Relaxed surfaces of WTi2C3 (P-3m1)

Miller indices refer to the conventional cell with roughly a = 3.1 Å, c = 7.5 Å. A slab's termination, or an adsorbate's site, needn't be the most stable one. Unless it was free, the lattice is the bulk crystal's, which may come from another functional.

A (01-12) slab (12 C, 8 Ti and 4 W atoms), relaxed in RPBE:
24
Lattice="3.0828 0 0 0 9.272 0 0 0 21.2959" pbc="T T F"
C 1.541 1.506 7.319
C 1.541 4.625 7.338
C 1.541 7.745 7.312
Ti 0 3.086 7.46
Ti 0 6.175 7.452
W 0 9.242 7.545
C 0 3.092 9.515
C 0 6.171 9.527
C 0 9.256 9.517
W 1.541 1.59 9.63
Ti 1.541 4.629 9.565
Ti 1.541 7.666 9.609
W 0 3.023 11.665
Ti 0 6.219 11.686
Ti 0 9.256 11.73
C 1.541 1.521 11.781
C 1.541 4.628 11.779
C 1.541 7.713 11.769
Ti 1.541 1.527 13.835
W 1.541 4.643 13.751
Ti 1.541 7.709 13.844
C 0 3.106 13.977
C 0 6.14 13.984
C 0 9.26 13.958

A (01-12) slab with N added as an adsorbate (24 C, 1 N, 16 Ti and 8 W atoms), relaxed in RPBE with the first 24 atoms held:
49
Lattice="6.1657 0 0 0 9.272 0 0 0 21.2959" pbc="T T F"
C 1.541 1.506 6.069
C 4.624 1.506 6.069
C 1.541 4.625 6.088
C 4.624 4.625 6.088
C 1.541 7.745 6.062
C 4.624 7.745 6.062
Ti 0 3.086 6.21
Ti 3.083 3.086 6.21
Ti 0 6.175 6.202
Ti 3.083 6.175 6.202
W 0 9.242 6.295
W 3.083 9.242 6.295
C 0 3.092 8.265
C 3.083 3.092 8.265
Ti 1.541 4.629 8.315
Ti 4.624 4.629 8.315
C 0 6.171 8.277
C 3.083 6.171 8.277
C 0 9.256 8.267
C 3.083 9.256 8.267
W 1.541 1.59 8.38
W 4.624 1.59 8.38
Ti 1.541 7.666 8.359
Ti 4.624 7.666 8.359
W 0.061 3.013 10.409
W 3.022 3.012 10.417
Ti 0.009 6.226 10.437
Ti 3.075 6.231 10.428
Ti 0.018 9.261 10.392
C 4.628 1.541 10.522
C 1.545 4.646 10.512
C 4.627 4.612 10.521
C 1.536 7.713 10.529
C 4.631 7.716 10.508
Ti 3.07 9.26 10.523
C 1.536 1.492 10.554
W 1.537 4.645 12.493
W 4.647 4.638 12.479
Ti 4.567 1.593 12.565
Ti 1.582 7.623 12.647
Ti 4.576 7.663 12.579
Ti 1.562 1.621 12.651
C 3.075 3.111 12.728
C 6.163 3.111 12.738
C 0 6.132 12.734
C 3.084 6.132 12.735
C 3.165 9.256 12.656
C 6.108 9.244 13.14
N 0.937 0.015 13.936

A (01-12) slab with N added as an adsorbate (24 C, 1 N, 16 Ti and 8 W atoms), relaxed in RPBE with the first 24 atoms held:
49
Lattice="6.1657 0 0 0 9.272 0 0 0 21.2959" pbc="T T F"
C 1.541 1.506 6.069
C 4.624 1.506 6.069
C 1.541 4.625 6.088
C 4.624 4.625 6.088
C 1.541 7.745 6.062
C 4.624 7.745 6.062
Ti 0 3.086 6.21
Ti 3.083 3.086 6.21
Ti 0 6.175 6.202
Ti 3.083 6.175 6.202
W 0 9.242 6.295
W 3.083 9.242 6.295
C 0 3.092 8.265
C 3.083 3.092 8.265
Ti 1.541 4.629 8.315
Ti 4.624 4.629 8.315
C 0 6.171 8.277
C 3.083 6.171 8.277
C 0 9.256 8.267
C 3.083 9.256 8.267
W 1.541 1.59 8.38
W 4.624 1.59 8.38
Ti 1.541 7.666 8.359
Ti 4.624 7.666 8.359
W 3.085 3.059 10.445
W 6.164 3.076 10.355
Ti 3.083 6.194 10.426
C 1.541 1.539 10.529
C 4.626 1.538 10.528
C 1.542 4.622 10.535
C 4.625 4.624 10.535
Ti 0 6.175 10.462
C 1.542 7.714 10.496
C 4.624 7.714 10.496
Ti 0 9.267 10.467
Ti 3.083 9.258 10.463
Ti 1.571 1.471 12.576
Ti 4.598 1.472 12.576
W 1.609 4.683 12.568
W 4.56 4.685 12.568
Ti 1.522 7.715 12.563
Ti 4.644 7.715 12.563
C 3.083 6.133 12.727
C 0.001 6.203 12.675
C 0.001 9.244 12.672
C 3.083 9.268 12.69
C 3.083 3.105 12.772
C 6.163 2.991 13.233
N 0.002 4.044 13.98

A (01-12) slab with N added as an adsorbate (24 C, 1 N, 16 Ti and 8 W atoms), relaxed in RPBE with the first 24 atoms held:
49
Lattice="6.1657 0 0 0 9.272 0 0 0 21.2959" pbc="T T F"
C 1.541 1.506 6.069
C 4.624 1.506 6.069
C 1.541 4.625 6.088
C 4.624 4.625 6.088
C 1.541 7.745 6.062
C 4.624 7.745 6.062
Ti 0 3.086 6.21
Ti 3.083 3.086 6.21
Ti 0 6.175 6.202
Ti 3.083 6.175 6.202
W 0 9.242 6.295
W 3.083 9.242 6.295
C 0 3.092 8.265
C 3.083 3.092 8.265
Ti 1.541 4.629 8.315
Ti 4.624 4.629 8.315
C 0 6.171 8.277
C 3.083 6.171 8.277
C 0 9.256 8.267
C 3.083 9.256 8.267
W 1.541 1.59 8.38
W 4.624 1.59 8.38
Ti 1.541 7.666 8.359
Ti 4.624 7.666 8.359
Ti 0 0.004 10.393
W 0 2.997 10.433
W 3.083 3.019 10.422
Ti 0 6.235 10.435
Ti 3.083 6.23 10.423
Ti 3.083 0.004 10.49
C 1.547 1.513 10.55
C 4.619 1.513 10.55
C 1.542 4.629 10.513
C 4.623 4.629 10.513
C 1.537 7.722 10.518
C 4.628 7.722 10.518
W 1.533 4.653 12.483
W 4.633 4.653 12.483
Ti 1.612 1.576 12.646
Ti 4.554 1.576 12.646
Ti 1.585 7.642 12.586
Ti 4.58 7.642 12.586
C 3.083 3.104 12.741
C 0 3.178 12.672
C 0 6.141 12.707
C 3.083 6.147 12.744
C 3.083 9.263 12.719
C 0 9.18 13.131
N 0 0.904 13.927

A (01-12) slab (24 C, 16 Ti and 8 W atoms), relaxed in RPBE with the first 24 atoms held:
48
Lattice="6.1657 0 0 0 9.272 0 0 0 21.2959" pbc="T T F"
C 1.541 1.506 6.069
C 4.624 1.506 6.069
C 1.541 4.625 6.088
C 4.624 4.625 6.088
C 1.541 7.745 6.062
C 4.624 7.745 6.062
Ti 0 3.086 6.21
Ti 3.083 3.086 6.21
Ti 0 6.175 6.202
Ti 3.083 6.175 6.202
W 0 9.242 6.295
W 3.083 9.242 6.295
C 0 3.092 8.265
C 3.083 3.092 8.265
Ti 1.541 4.629 8.315
Ti 4.624 4.629 8.315
C 0 6.171 8.277
C 3.083 6.171 8.277
C 0 9.256 8.267
C 3.083 9.256 8.267
W 1.541 1.59 8.38
W 4.624 1.59 8.38
Ti 1.541 7.666 8.359
Ti 4.624 7.666 8.359
W 0.016 3.022 10.414
W 3.069 3.023 10.414
Ti 0.002 6.219 10.435
Ti 3.082 6.219 10.435
C 1.542 1.514 10.533
C 4.625 1.527 10.53
C 1.542 4.632 10.527
C 4.625 4.623 10.53
C 1.542 7.715 10.519
C 4.625 7.715 10.518
Ti 0.002 9.255 10.482
Ti 3.082 9.255 10.482
W 1.542 4.647 12.501
W 4.625 4.642 12.499
Ti 1.543 1.528 12.589
Ti 4.625 1.531 12.584
Ti 1.542 7.71 12.595
Ti 4.625 7.709 12.593
C 0.001 3.107 12.727
C 3.083 3.107 12.727
C 0.001 6.141 12.734
C 3.084 6.14 12.734
C 0.001 9.26 12.708
C 3.084 9.26 12.707
